Relaxed point defects in ZnGa2O4 (R-3)

Each is one defect in a periodic cell, named by the atoms that it adds and removes. Nearby atoms may have rearranged, and its site needn't be the most stable one. Unless it was free, the lattice is the bulk crystal's, which may come from another functional.

One O vacancy (Ga24O47Zn12), relaxed in r2SCAN:
83
Lattice="7.0975 -4.0978 6.3224 -7.0975 -4.0978 6.3224 0 0 -18.9672" pbc="T T T"
Ga -1.659 -2.396 -15.015
O -2.169 -1.456 -13.522
Ga 1.231 -2.602 -13.435
O -2.387 -4.117 -11.856
O 4.78 -2.915 -11.925
O 0.269 -2.534 -11.858
Ga -4.216 -4.319 -11.843
Zn -1.699 -2.287 -11.823
O -0.19 -5.568 -10.356
O -4.773 -5.101 -10.27
O 2.316 -4.116 -10.262
Zn 4.241 -3.82 -10.281
Ga 1.215 -2.641 -10.278
O -2.312 -1.407 -10.178
O 0.125 -2.594 -8.796
Zn -1.201 -5.555 -8.688
Ga -4.242 -4.289 -8.706
O -2.422 -4.039 -8.693
Ga -1.713 -2.342 -8.7
O 4.77 -2.947 -8.621
O -4.779 -5.201 -7.204
Ga 1.691 -5.823 -7.124
O 2.395 -4.127 -7.11
Ga 4.212 -3.85 -7.124
Zn 1.165 -2.611 -7.143
O -2.001 -1.516 -7.075
O -0.142 -5.586 -7.046
O 2.225 -6.672 -5.574
Ga -1.171 -5.552 -5.523
Zn -4.205 -4.386 -5.527
O -2.284 -4.088 -5.525
O 4.644 -3.08 -5.505
Ga -1.572 -2.394 -5.504
O 0.257 -2.71 -5.422
Zn 1.79 -5.636 -3.953
Ga 1.4 -2.849 -3.958
O -2.11 -1.451 -4.025
O -0.206 -5.611 -3.94
O -4.73 -5.287 -3.875
Ga 3.939 -3.82 -3.939
O 4.659 -2.924 -2.469
Ga -1.195 -5.578 -2.371
Ga -4.168 -4.371 -2.377
O -2.342 -4.144 -2.381
O 0.363 -2.658 -2.409
Zn -1.596 -2.338 -2.373
O 2.196 -6.648 -2.32
Ga 1.651 -5.815 -0.77
O -0.186 -5.631 -0.84
O -4.739 -5.141 -0.8
O 2.34 -4.112 -0.801
Zn 4.272 -3.825 -0.779
Ga 1.229 -2.645 -0.777
O -2.162 -1.442 -0.722
O 0.148 -2.651 0.709
O 2.093 -6.674 0.794
Zn -1.218 -5.628 0.819
Ga -4.229 -4.374 0.798
O -2.413 -4.087 0.782
Ga -1.69 -2.398 0.782
O 4.73 -2.932 0.883
O -4.742 -5.325 2.284
Ga 1.682 -5.832 2.384
O 2.406 -4.14 2.382
Ga 4.224 -3.866 2.379
Zn 1.185 -2.619 2.365
O -2.078 -1.54 2.37
O -0.158 -5.614 2.457
O 2.212 -6.759 3.881
Ga -1.251 -5.589 3.936
Zn -4.26 -4.419 3.939
O -2.335 -4.102 3.942
O 4.737 -3.057 3.955
O 0.178 -2.623 4.031
Zn 1.665 -5.865 5.529
O -0.308 -5.674 5.526
Ga 4.211 -3.831 5.544
O -4.799 -5.231 5.633
O 2.379 -4.042 5.568
Ga -1.249 -5.558 7.111
O 2.152 -6.761 7.196
Ga 1.641 -5.825 8.689
O 2.072 -6.688 10.263
